Relaxed structures from a DFT study of these cases:
- Si on Ir's site in IrSi (Pnma)
- Ir on Si's site in IrSi (Pnma)
- Ir vacancy in IrSi (Pnma)
- Si vacancy in IrSi (Pnma)
- interstitial Ir in IrSi (Pnma)

They can include metastable forms and reference structures, such as a clean host or a free molecule. Learned potentials proposed many of the starting structures, and made any amorphous part.

A periodic cell (96 Ir and 97 Si atoms), relaxed in r2SCAN:
193
Lattice="-11.0751 9.7972 0 11.0751 9.7972 0 0 -9.7972 -12.5166" pbc="T T T"
Si 7.294 -0.816 -12.255
Si 7.311 2.354 -12.2
Si -3.764 5.811 -12.2
Si 1.777 -7.339 -12.135
Si 1.741 -4.054 -12.087
Si -9.24 -0.816 -12.106
Si 1.746 -0.816 -12.117
Si 1.741 2.422 -12.087
Si 1.777 5.706 -12.135
Si -3.752 -4.112 -12.018
Si -3.842 -0.816 -12.048
Si -3.752 2.479 -12.018
Ir -0.014 -5.785 -11.265
Ir 5.535 -2.358 -11.272
Ir 5.535 0.725 -11.272
Ir 5.529 3.932 -11.261
Ir -5.546 4.232 -11.261
Ir -0.014 4.152 -11.265
Ir 0.033 7.378 -11.267
Ir 0.033 10.583 -11.267
Ir -5.529 -2.511 -11.217
Ir -5.529 0.878 -11.217
Ir -0.022 -2.423 -11.147
Ir -0.022 0.79 -11.147
Ir -2.779 -5.903 -10.726
Ir 2.759 -5.701 -10.695
Ir 8.325 0.716 -10.73
Ir -8.269 0.849 -10.693
Ir 2.759 4.068 -10.695
Ir -2.779 4.27 -10.726
Ir 2.806 7.316 -10.693
Ir -2.75 7.448 -10.73
Ir -2.783 -2.379 -10.55
Ir 2.744 -2.407 -10.629
Ir -2.783 0.746 -10.55
Ir 2.744 0.774 -10.629
Si -1.039 -4.159 -9.849
Si -6.488 -0.816 -9.833
Si 4.478 2.368 -9.803
Si 10.078 2.377 -9.809
Si -6.51 2.54 -9.826
Si -1.039 2.527 -9.849
Si 4.565 5.625 -9.826
Si -6.597 5.796 -9.803
Si -0.997 5.787 -9.809
Si -0.969 8.981 -9.784
Si -1.012 -0.816 -9.686
Si 4.472 -0.816 -9.749
Si 0.989 -5.798 -9.053
Si 6.494 3.92 -9.063
Si -4.581 4.245 -9.063
Si 0.989 4.165 -9.053
Si 6.538 0.755 -9.039
Si -4.537 7.409 -9.039
Si 1.068 7.373 -9.026
Si 1.068 10.588 -9.026
Si -4.553 -2.521 -8.927
Si 0.962 -2.506 -8.9
Si -4.553 0.888 -8.927
Si 0.962 0.874 -8.9
Ir -2.791 2.812 -8.203
Ir 8.284 5.352 -8.203
Ir 8.291 2.316 -8.125
Ir -8.297 2.517 -8.141
Ir 2.726 2.502 -8.109
Ir 2.778 5.647 -8.141
Ir -8.349 5.662 -8.109
Ir -2.784 5.848 -8.125
Ir -2.765 8.981 -8.108
Ir 2.825 8.981 -8.138
Ir 2.752 -0.816 -8.035
Ir -2.7 -0.816 -7.931
Ir -5.508 -0.816 -7.562
Ir 5.502 2.334 -7.556
Ir -5.528 2.625 -7.585
Ir 5.547 5.539 -7.585
Ir -5.573 5.831 -7.556
Ir 0.003 5.812 -7.554
Ir 0.003 12.149 -7.554
Ir -0.02 -4.274 -7.521
Ir 0.035 -0.816 -7.474
Ir 5.51 -0.816 -7.531
Ir -0.02 2.641 -7.521
Ir 0.036 8.981 -7.549
Si -1.809 -2.815 -6.887
Si -1.809 1.182 -6.887
Si 3.803 7.295 -6.733
Si 3.803 10.666 -6.733
Si 3.709 0.846 -6.64
Si 9.331 3.9 -6.624
Si -7.304 4.105 -6.633
Si 3.771 4.059 -6.633
Si -1.744 4.264 -6.624
Si -7.366 7.318 -6.64
Si -1.751 7.406 -6.608
Si -1.751 10.556 -6.608
Si 7.266 2.365 -5.871
Si 1.724 2.528 -5.855
Si -3.777 2.613 -5.906
Si -9.351 5.636 -5.855
Si 7.299 5.551 -5.906
Si 1.79 5.738 -5.902
Si -3.809 5.8 -5.871
Si 1.841 8.981 -5.885
Si 1.79 12.223 -5.902
Si 1.828 -0.816 -5.761
Si -3.83 8.981 -5.843
Si -4.077 -0.816 -5.699
Si -1.651 -0.816 -5.699
Ir -5.526 1.015 -5.056
Ir 5.549 7.149 -5.056
Ir -0.032 -2.504 -4.963
Ir -0.032 0.871 -4.963
Ir 5.538 4.031 -4.964
Ir -5.537 4.133 -4.964
Ir 0.004 4.27 -4.95
Ir 0.02 7.426 -4.95
Ir 0.02 10.535 -4.95
Ir 0.004 13.692 -4.95
Ir -5.58 7.314 -4.948
Ir -5.58 10.647 -4.948
Ir -2.768 0.941 -4.54
Ir 8.308 7.223 -4.54
Ir 2.727 0.941 -4.401
Ir 8.312 3.942 -4.396
Ir -8.308 4.04 -4.394
Ir 2.767 4.124 -4.394
Ir -2.764 4.222 -4.396
Ir -8.348 7.223 -4.401
Ir 2.798 7.319 -4.449
Ir -2.79 7.393 -4.372
Ir -2.79 10.569 -4.372
Ir 2.798 10.643 -4.449
Si 4.575 8.981 -3.698
Si -0.969 2.563 -3.562
Si -0.969 15.398 -3.562
Si 4.533 2.466 -3.469
Si -6.542 5.698 -3.469
Si 4.523 5.668 -3.501
Si -1.019 5.822 -3.461
Si -6.576 8.981 -3.533
Si -1.04 8.981 -3.455
Si -1.019 12.14 -3.461
Si 4.523 12.293 -3.501
Si -0.842 -0.816 -3.413
Si 6.557 7.335 -2.818
Si 6.557 10.627 -2.818
Si 1.019 0.874 -2.689
Si -4.501 4.078 -2.693
Si 6.574 4.086 -2.693
Si 0.996 4.179 -2.698
Si -10.056 7.29 -2.689
Si -4.579 7.34 -2.685
Si 1.039 7.393 -2.734
Si -4.579 10.621 -2.685
Si 1.039 10.569 -2.734
Si 0.996 13.783 -2.698
Ir 8.338 8.981 -1.968
Ir -2.76 2.392 -1.924
Ir -8.307 8.981 -1.863
Ir 2.781 8.981 -1.882
Ir -2.76 15.569 -1.924
Ir 2.768 2.494 -1.833
Ir -2.776 5.817 -1.778
Ir 2.76 5.773 -1.838
Ir -2.803 8.981 -1.762
Ir -2.776 12.144 -1.778
Ir 2.76 12.188 -1.838
Ir 2.768 15.467 -1.833
Ir 5.551 8.981 -1.417
Ir 0.044 -0.816 -1.26
Ir 0.002 2.521 -1.306
Ir 5.533 5.786 -1.307
Ir -5.559 8.981 -1.252
Ir 5.533 12.176 -1.307
Ir 0.002 15.44 -1.306
Ir -5.532 5.66 -1.241
Ir -0.013 5.835 -1.239
Ir -0.015 8.981 -1.235
Ir -0.013 12.127 -1.239
Ir -5.532 12.301 -1.241
Si 9.362 10.602 -0.459
Si -1.713 17.156 -0.459
Si -1.803 4.075 -0.449
Si 3.763 4.127 -0.406
Si -7.282 7.325 -0.422
Si 3.755 7.38 -0.387
Si -7.282 10.636 -0.422
Si 3.755 10.582 -0.387
Si 3.763 13.834 -0.406
Si -1.803 13.887 -0.449
Si -1.789 7.381 -0.289
Si -1.789 10.581 -0.289

A periodic cell (97 Ir and 96 Si atoms), relaxed in r2SCAN:
193
Lattice="-11.0751 9.7972 0 11.0751 9.7972 0 0 -9.7972 -12.5166" pbc="T T T"
Si -9.294 -0.816 -12.151
Si 7.311 -0.816 -12.248
Si 1.784 -7.37 -12.109
Si -3.795 -4.12 -12.067
Si 1.768 -4.085 -12.087
Si -3.752 -0.816 -12.057
Si 1.764 -0.816 -12.128
Si 7.297 2.423 -12.133
Si -3.795 2.487 -12.067
Si 1.768 2.452 -12.087
Si -3.778 5.741 -12.133
Si 1.784 5.737 -12.109
Ir 5.54 -2.361 -11.292
Ir 5.54 0.728 -11.292
Ir 0.011 7.389 -11.282
Ir 0.011 10.573 -11.282
Ir 0.013 -5.78 -11.22
Ir -0.007 -2.458 -11.195
Ir -5.52 -2.418 -11.218
Ir -5.52 0.785 -11.218
Ir -0.007 0.826 -11.195
Ir 5.527 4.004 -11.236
Ir 0.013 4.147 -11.22
Ir -5.548 4.16 -11.236
Ir -2.773 -5.804 -10.656
Ir 2.779 -5.732 -10.67
Ir 2.754 -2.429 -10.657
Ir 8.314 0.745 -10.742
Ir -8.283 0.781 -10.693
Ir 2.754 0.796 -10.657
Ir 2.779 4.099 -10.67
Ir -2.773 4.171 -10.656
Ir -2.761 7.42 -10.742
Ir 2.792 7.384 -10.693
Ir -2.769 -2.51 -10.638
Ir -2.769 0.878 -10.638
Si -0.997 -4.148 -9.812
Si -6.509 -0.816 -9.768
Si -1.029 -0.816 -9.822
Si 4.469 -0.816 -9.772
Si 4.502 2.377 -9.819
Si 10.07 2.384 -9.805
Si -6.504 2.461 -9.826
Si -0.997 2.515 -9.812
Si 4.571 5.703 -9.826
Si -6.573 5.787 -9.819
Si -1.006 5.781 -9.805
Si -0.999 8.981 -9.792
Si 6.542 0.753 -9.059
Si -4.533 7.411 -9.059
Si 1.024 -5.812 -9.019
Si 6.473 3.966 -9.01
Si -4.602 4.198 -9.01
Si 1.024 4.179 -9.019
Si 1.037 7.388 -9.033
Si 1.037 10.573 -9.033
Si -4.496 -2.47 -8.946
Si 0.961 -2.496 -8.947
Si -4.496 0.837 -8.946
Si 0.961 0.863 -8.947
Ir -2.732 -0.816 -8.177
Ir 2.719 -0.816 -8.073
Ir 8.292 2.335 -8.125
Ir -8.296 2.406 -8.137
Ir 2.75 2.441 -8.113
Ir -2.791 2.719 -8.146
Ir 8.284 5.445 -8.146
Ir -8.325 5.723 -8.113
Ir -2.783 5.83 -8.125
Ir 2.779 5.759 -8.137
Ir -2.776 8.981 -8.108
Ir 2.795 8.981 -8.103
Ir -0.001 -4.254 -7.552
Ir 5.508 2.296 -7.573
Ir -5.539 2.523 -7.59
Ir -0.001 2.621 -7.552
Ir 5.536 5.642 -7.59
Ir -5.567 5.868 -7.573
Ir -5.511 -0.816 -7.519
Ir -0.008 -0.816 -7.548
Ir 5.5 -0.816 -7.545
Ir 0.007 5.819 -7.547
Ir 0.011 8.981 -7.532
Ir 0.007 12.143 -7.547
Si -1.72 -2.737 -6.869
Si -1.72 1.104 -6.869
Si -7.307 4.086 -6.702
Si 3.768 4.079 -6.702
Si 3.812 7.339 -6.67
Si 3.812 10.622 -6.67
Si 3.712 0.801 -6.637
Si 9.342 3.926 -6.642
Si -1.734 4.238 -6.642
Si -7.364 7.363 -6.637
Si -1.755 7.392 -6.617
Si -1.755 10.569 -6.617
Si 7.259 2.38 -5.896
Si 1.783 2.514 -5.877
Si -3.801 2.618 -5.934
Si 7.274 5.546 -5.934
Si -9.292 5.651 -5.877
Si 1.799 5.745 -5.893
Si -3.816 5.785 -5.896
Si 1.799 12.216 -5.893
Si 1.689 -0.816 -5.784
Si -3.806 8.981 -5.83
Si 1.801 8.981 -5.846
Ir -1.827 -0.816 -5.609
Si 6.944 8.981 -5.593
Ir -5.512 1.035 -5.007
Ir 5.529 4.012 -5.006
Ir -5.546 4.152 -5.006
Ir 0.029 4.165 -4.965
Ir 5.563 7.13 -5.007
Ir -5.571 7.343 -4.963
Ir -5.571 10.619 -4.963
Ir 0.029 13.796 -4.965
Ir -0.023 -2.729 -4.945
Ir -0.023 1.097 -4.945
Ir 0.013 7.347 -4.947
Ir 0.013 10.615 -4.947
Ir 2.725 0.866 -4.405
Ir -8.291 4.041 -4.417
Ir 8.309 3.963 -4.411
Ir 2.784 4.123 -4.417
Ir -2.766 4.201 -4.411
Ir -8.351 7.299 -4.405
Ir -2.779 7.33 -4.385
Ir 2.798 7.331 -4.42
Ir -2.779 10.632 -4.385
Ir 2.798 10.63 -4.42
Ir -2.771 1.269 -4.335
Ir 8.304 6.895 -4.335
Si 4.607 8.981 -3.668
Si -0.825 -0.816 -3.521
Si 4.509 2.431 -3.504
Si 4.518 5.643 -3.485
Si -6.566 5.733 -3.504
Si -0.999 5.766 -3.47
Si -6.572 8.981 -3.524
Si -1 8.981 -3.502
Si -0.999 12.196 -3.47
Si 4.518 12.318 -3.485
Si -0.999 2.637 -3.44
Si -0.999 15.325 -3.44
Si 0.992 0.895 -2.689
Si 6.523 4.034 -2.742
Si -4.552 4.13 -2.742
Si 1.045 4.148 -2.716
Si -10.084 7.269 -2.689
Si -4.554 7.348 -2.704
Si 6.568 7.258 -2.733
Si 1.034 7.364 -2.712
Si -4.554 10.613 -2.704
Si 1.034 10.598 -2.712
Si 6.568 10.703 -2.733
Si 1.045 13.814 -2.716
Ir 8.349 8.981 -1.967
Ir -8.309 8.981 -1.855
Ir 2.809 8.981 -1.873
Ir 2.764 2.451 -1.837
Ir -2.786 2.603 -1.817
Ir -2.787 5.718 -1.81
Ir 2.758 5.726 -1.832
Ir -2.762 8.981 -1.804
Ir -2.787 12.244 -1.81
Ir 2.758 12.235 -1.832
Ir -2.786 15.358 -1.817
Ir 2.764 15.511 -1.837
Ir 5.596 8.981 -1.43
Ir 0.022 -0.816 -1.332
Ir 0.001 2.559 -1.263
Ir -5.554 5.698 -1.252
Ir 5.518 5.667 -1.282
Ir -5.525 8.981 -1.27
Ir 0.011 8.981 -1.262
Ir -5.554 12.263 -1.252
Ir 5.518 12.294 -1.282
Ir 0.001 15.402 -1.263
Ir -0.009 5.741 -1.238
Ir -0.009 12.22 -1.238
Si 9.324 10.648 -0.497
Si -1.751 17.111 -0.497
Si 3.753 4.081 -0.387
Si -1.776 7.343 -0.358
Si -7.28 7.36 -0.41
Si 3.772 7.363 -0.414
Si -7.28 10.602 -0.41
Si -1.776 10.618 -0.358
Si 3.772 10.598 -0.414
Si 3.753 13.88 -0.387
Si -1.765 4.129 -0.328
Si -1.765 13.832 -0.328

A periodic cell (96 Ir and 95 Si atoms), relaxed in r2SCAN:
191
Lattice="-11.0751 9.7972 0 11.0751 9.7972 0 0 -9.7972 -12.5166" pbc="T T T"
Si 1.785 -7.277 -12.171
Si 1.785 2.378 -12.171
Si 7.315 2.386 -12.186
Si -3.76 2.512 -12.186
Si -3.785 -4.121 -12.109
Si 1.711 -4.055 -12.111
Si 7.307 -0.851 -12.068
Si -9.259 -0.781 -12.089
Si -3.785 -0.777 -12.109
Si 1.711 -0.844 -12.111
Si -3.768 5.75 -12.068
Si 1.816 5.68 -12.089
Ir 0.005 -5.76 -11.257
Ir -5.558 -2.449 -11.26
Ir 0.005 0.862 -11.257
Ir -5.523 0.978 -11.299
Ir 5.553 3.92 -11.299
Ir -0.032 -2.449 -11.243
Ir 5.563 0.826 -11.194
Ir 0.036 4.014 -11.233
Ir -5.512 4.072 -11.194
Ir 0.001 7.348 -11.19
Ir 0.036 10.682 -11.233
Ir 5.546 -2.449 -11.142
Ir -2.756 -5.799 -10.715
Ir 2.783 -5.663 -10.673
Ir -2.799 -2.449 -10.707
Ir 2.783 0.764 -10.673
Ir 8.335 0.843 -10.655
Ir -8.289 0.934 -10.703
Ir -2.756 0.9 -10.715
Ir 2.786 3.964 -10.703
Ir -2.74 4.056 -10.655
Ir 2.766 7.348 -10.678
Ir 2.765 -2.449 -10.632
Ir -2.765 7.348 -10.59
Si -6.546 -0.754 -9.897
Si 4.529 5.652 -9.897
Si -1.009 -4.098 -9.82
Si -1.009 -0.801 -9.82
Si -0.997 5.692 -9.798
Si -0.997 9.004 -9.798
Si 4.563 -0.803 -9.725
Si -1.008 2.441 -9.746
Si 4.507 2.417 -9.743
Si -6.568 2.482 -9.743
Si 10.067 2.457 -9.746
Si -6.512 5.702 -9.725
Si -4.513 0.844 -9.067
Si 6.563 4.054 -9.067
Si 1.008 -5.717 -8.996
Si -4.604 -2.449 -9.02
Si 0.99 -2.449 -8.989
Si 1.008 0.818 -8.996
Si 6.57 0.869 -8.958
Si -4.505 4.03 -8.958
Si 1.013 4.041 -8.997
Si 0.999 7.348 -8.963
Si 1.013 10.655 -8.997
Si -4.528 7.348 -8.861
Ir 2.752 5.64 -8.17
Ir 2.752 9.056 -8.17
Ir -2.78 -0.844 -8.149
Ir 2.779 -0.778 -8.077
Ir -2.775 2.367 -8.073
Ir 2.754 2.437 -8.067
Ir -8.321 2.462 -8.067
Ir 8.3 2.531 -8.073
Ir -2.77 5.631 -8.073
Ir -8.296 5.677 -8.077
Ir 8.295 5.743 -8.149
Ir -2.77 9.065 -8.073
Ir 0.01 -4.092 -7.551
Ir 0.01 -0.807 -7.551
Ir -5.563 -0.714 -7.646
Ir 5.513 5.612 -7.646
Ir -0.019 5.656 -7.572
Ir -0.019 9.04 -7.572
Ir 5.549 -0.711 -7.488
Ir -5.552 2.374 -7.501
Ir -0.01 2.426 -7.498
Ir 5.523 2.524 -7.501
Ir -5.526 5.609 -7.488
Ir -0.01 12.27 -7.498
Si 3.752 7.348 -6.795
Si -1.707 -2.449 -6.673
Si -7.25 7.348 -6.676
Si -1.809 7.348 -6.7
Si -1.75 0.748 -6.637
Si 3.778 0.841 -6.607
Si -1.794 4.017 -6.624
Si -7.297 4.057 -6.607
Si 3.749 4.099 -6.634
Si 9.325 4.151 -6.637
Si 3.749 10.597 -6.634
Si -1.794 10.679 -6.624
Si -3.815 -0.899 -5.955
Si 7.26 5.797 -5.955
Si 1.808 -0.825 -5.852
Si -9.267 5.723 -5.852
Si 1.73 5.739 -5.936
Si 1.73 8.956 -5.936
Si -3.78 2.322 -5.79
Si 1.756 2.476 -5.771
Si 7.295 2.577 -5.79
Si -3.761 5.665 -5.812
Si -3.761 9.031 -5.812
Si 1.756 12.22 -5.771
Ir 5.508 7.348 -5.152
Ir 0.076 -2.449 -4.962
Ir -0.015 4.123 -4.976
Ir 5.534 4.322 -4.98
Ir -5.507 7.348 -4.971
Ir -0.025 7.348 -5.028
Ir 5.534 10.374 -4.98
Ir -0.015 10.573 -4.976
Ir 0.016 0.671 -4.949
Ir -5.541 4.017 -4.931
Ir -5.541 10.678 -4.931
Ir 0.016 14.025 -4.949
Ir 2.751 7.348 -4.474
Ir 8.356 7.348 -4.482
Ir -2.755 0.572 -4.409
Ir 2.778 0.808 -4.385
Ir -2.784 3.993 -4.389
Ir -8.298 4.091 -4.385
Ir 2.769 4.243 -4.412
Ir 8.32 4.327 -4.409
Ir -8.244 7.348 -4.405
Ir -2.778 7.348 -4.408
Ir 2.769 10.453 -4.412
Ir -2.784 10.703 -4.389
Si -0.98 2.389 -3.584
Si 4.553 2.583 -3.575
Si 4.553 12.113 -3.575
Si -0.98 12.306 -3.584
Si -6.503 5.693 -3.53
Si -1.063 5.72 -3.546
Si -6.503 9.003 -3.53
Si -1.063 8.975 -3.546
Si -1 -0.883 -3.443
Si 4.571 5.899 -3.448
Si 4.571 8.796 -3.448
Si -1 15.579 -3.443
Si 6.534 4.288 -2.755
Si 0.958 7.348 -2.793
Si 6.534 10.408 -2.755
Si 1.027 0.792 -2.693
Si -4.56 3.994 -2.686
Si 0.966 4.129 -2.746
Si -9.98 7.348 -2.717
Si -4.529 7.348 -2.708
Si 0.966 10.567 -2.746
Si -4.56 10.701 -2.686
Si 1.027 13.903 -2.693
Ir -2.768 2.291 -1.894
Ir 2.774 2.622 -1.884
Ir -2.793 5.665 -1.85
Ir -2.793 9.03 -1.85
Ir 2.774 12.073 -1.884
Ir -2.768 12.405 -1.894
Ir 2.718 5.808 -1.842
Ir 2.718 8.888 -1.842
Ir -8.276 9.006 -1.836
Ir 8.295 9.015 -1.767
Ir -2.78 15.478 -1.767
Ir 2.799 15.487 -1.836
Ir 0.011 2.456 -1.32
Ir -5.536 5.7 -1.282
Ir -0.048 5.765 -1.298
Ir -0.048 8.931 -1.298
Ir -5.536 8.996 -1.282
Ir 5.545 12.055 -1.326
Ir 0.011 12.24 -1.32
Ir -5.53 12.438 -1.326
Ir 0.03 -0.887 -1.234
Ir 5.485 5.827 -1.208
Ir 5.485 8.869 -1.208
Ir 0.03 15.582 -1.234
Si -1.777 4.021 -0.462
Si -7.291 10.717 -0.474
Si -1.777 10.675 -0.462
Si 3.784 13.776 -0.474
Si 3.809 4.194 -0.392
Si -7.305 7.348 -0.412
Si -1.834 7.348 -0.425
Si 3.809 10.501 -0.392
Si 9.378 10.578 -0.381
Si -1.697 13.915 -0.381
Si -1.783 17.145 -0.354
Si 3.78 7.348 -0.316

A periodic cell (95 Ir and 96 Si atoms), relaxed in r2SCAN:
191
Lattice="-11.0751 9.7972 0 11.0751 9.7972 0 0 -9.7972 -12.5166" pbc="T T T"
Si 1.755 -7.372 -12.109
Si -3.757 -4.085 -12.123
Si 1.787 -4.115 -12.098
Si -9.32 -0.812 -12.13
Si -3.757 -0.816 -12.12
Si 1.786 -0.783 -12.097
Si 7.301 -0.78 -12.12
Si -3.799 2.426 -12.111
Si 1.754 2.472 -12.11
Si 7.277 2.472 -12.112
Si -3.774 5.679 -12.121
Si 1.756 5.71 -12.133
Ir -5.53 -2.452 -11.255
Ir 5.532 -2.45 -11.278
Ir -0.011 7.345 -11.282
Ir 0.016 -5.707 -11.206
Ir 0.013 -2.451 -11.244
Ir -5.529 0.756 -11.207
Ir 0.015 0.81 -11.204
Ir 5.545 0.828 -11.233
Ir -5.53 4.073 -11.235
Ir 0.005 4.086 -11.212
Ir 5.546 4.141 -11.21
Ir 0.004 10.611 -11.21
Ir -2.753 -5.73 -10.656
Ir -2.759 -2.452 -10.69
Ir 2.77 -2.449 -10.701
Ir -8.299 0.792 -10.651
Ir -2.754 0.831 -10.653
Ir 2.777 4.106 -10.653
Ir -2.781 7.347 -10.728
Ir 2.765 7.346 -10.7
Ir 2.785 -5.778 -10.648
Ir 2.784 0.88 -10.646
Ir 8.308 0.869 -10.644
Ir -2.767 4.031 -10.645
Si -1.006 -4.072 -9.778
Si -6.557 -0.858 -9.768
Si -1.006 -0.828 -9.779
Si 4.523 -0.817 -9.814
Si -6.517 2.419 -9.777
Si -0.984 2.446 -9.761
Si 4.557 2.48 -9.776
Si 10.092 2.454 -9.762
Si -6.553 5.716 -9.814
Si -1.028 5.725 -9.805
Si 4.518 5.754 -9.768
Si -1.027 8.969 -9.806
Si -4.542 7.348 -9.052
Si 1.015 -5.709 -8.954
Si -4.532 -2.452 -9.015
Si 1.012 -2.45 -9.015
Si -4.511 0.782 -8.965
Si 1.013 0.811 -8.951
Si 6.53 0.824 -8.953
Si -4.545 4.076 -8.955
Si 1 4.113 -8.961
Si 6.565 4.115 -8.969
Si 0.99 7.346 -9.049
Si 1 10.583 -8.958
Ir -2.789 -0.871 -8.101
Ir 2.755 -0.853 -8.119
Ir -8.291 2.395 -8.094
Ir -2.758 2.437 -8.083
Ir 2.783 2.507 -8.093
Ir 8.318 2.467 -8.083
Ir -8.32 5.751 -8.118
Ir -2.788 5.777 -8.122
Ir 2.75 5.824 -8.088
Ir 8.286 5.764 -8.1
Ir -2.787 8.916 -8.123
Ir 2.751 8.866 -8.09
Ir 5.521 -0.866 -7.566
Ir -5.555 5.765 -7.565
Ir -0.017 -4.036 -7.527
Ir -5.557 -0.89 -7.482
Ir -0.017 -0.866 -7.528
Ir -5.525 2.396 -7.538
Ir 0.009 2.463 -7.54
Ir 5.55 2.508 -7.537
Ir -0.017 5.78 -7.539
Ir 5.518 5.782 -7.481
Ir -0.016 8.912 -7.541
Ir 0.01 12.239 -7.54
Si -1.785 0.785 -6.658
Si 3.771 0.823 -6.7
Si -7.304 4.077 -6.698
Si -1.77 4.108 -6.683
Si 3.774 4.141 -6.663
Si 9.291 4.113 -6.654
Si -1.77 10.589 -6.687
Si 3.775 10.554 -6.668
Si -1.78 -2.451 -6.603
Si -7.313 7.348 -6.635
Si -1.75 7.347 -6.619
Si 3.889 7.346 -6.515
Si 1.757 -0.821 -5.862
Si 1.783 2.461 -5.867
Si -9.317 5.719 -5.86
Si -3.789 5.74 -5.881
Si -3.788 8.956 -5.883
Si 1.784 12.234 -5.868
Si -3.844 -0.856 -5.798
Si 7.329 2.44 -5.846
Si -3.746 2.458 -5.846
Si 1.766 5.746 -5.846
Si 7.23 5.753 -5.796
Si 1.767 8.949 -5.848
Ir 0.006 0.848 -4.995
Ir -5.534 4.091 -5.003
Ir 0.001 4.092 -4.984
Ir 5.536 4.094 -4.976
Ir -5.532 7.35 -4.972
Ir -5.533 10.603 -5.004
Ir 0.002 10.603 -4.986
Ir 5.536 10.6 -4.979
Ir 0.007 13.844 -4.993
Ir -0.027 -2.449 -4.932
Ir 0.062 7.349 -4.94
Ir -2.765 0.796 -4.415
Ir 2.774 0.808 -4.438
Ir -8.301 4.089 -4.437
Ir -2.766 4.145 -4.431
Ir 2.763 4.1 -4.426
Ir 8.31 4.101 -4.412
Ir -8.319 7.349 -4.397
Ir -2.736 7.349 -4.395
Ir 8.24 7.347 -4.37
Ir -2.766 10.55 -4.432
Ir 2.764 10.593 -4.428
Ir 2.915 7.348 -4.32
Si 4.511 5.721 -3.565
Si 4.511 8.975 -3.565
Si -0.987 -0.783 -3.529
Si 4.524 2.438 -3.544
Si -1.032 2.463 -3.548
Si -6.548 5.713 -3.532
Si -0.979 5.713 -3.507
Si -6.549 8.983 -3.53
Si -0.98 8.983 -3.506
Si -1.032 12.231 -3.547
Si 4.524 12.255 -3.546
Si -0.986 15.478 -3.53
Si 1.008 0.84 -2.766
Si -4.536 4.091 -2.758
Si -4.535 10.603 -2.759
Si 6.53 10.647 -2.751
Si 1.008 13.854 -2.764
Si 6.529 4.047 -2.747
Si 1.008 4.06 -2.746
Si -10.098 7.348 -2.675
Si -4.53 7.348 -2.714
Si 1.024 7.349 -2.655
Si 1.009 10.635 -2.748
Si 6.717 7.349 -2.581
Ir 2.756 2.424 -1.852
Ir -2.787 2.483 -1.852
Ir -2.787 12.21 -1.851
Ir 2.756 12.267 -1.853
Ir 2.763 15.472 -1.851
Ir 2.776 5.634 -1.826
Ir -2.763 5.683 -1.841
Ir -8.313 9.022 -1.849
Ir -2.763 9.013 -1.84
Ir 2.775 9.063 -1.826
Ir 8.318 9.111 -1.841
Ir -2.757 15.382 -1.841
Ir 5.541 5.7 -1.35
Ir -0.005 -0.73 -1.287
Ir -0.014 2.447 -1.279
Ir -5.537 5.693 -1.293
Ir 0.009 5.653 -1.267
Ir -5.538 9.004 -1.291
Ir 0.008 9.045 -1.266
Ir 5.54 9 -1.349
Ir -5.554 12.209 -1.28
Ir -0.014 12.244 -1.279
Ir 5.522 12.277 -1.281
Ir -0.004 15.426 -1.289
Si 3.745 7.349 -0.451
Si -1.79 17.145 -0.486
Si 3.78 4.038 -0.378
Si -1.751 4.081 -0.372
Si -7.308 7.348 -0.438
Si -1.746 7.348 -0.425
Si -7.297 10.605 -0.375
Si -1.752 10.614 -0.369
Si 3.779 10.656 -0.375
Si 9.314 10.668 -0.354
Si -1.762 13.824 -0.356
Si 3.779 13.887 -0.378
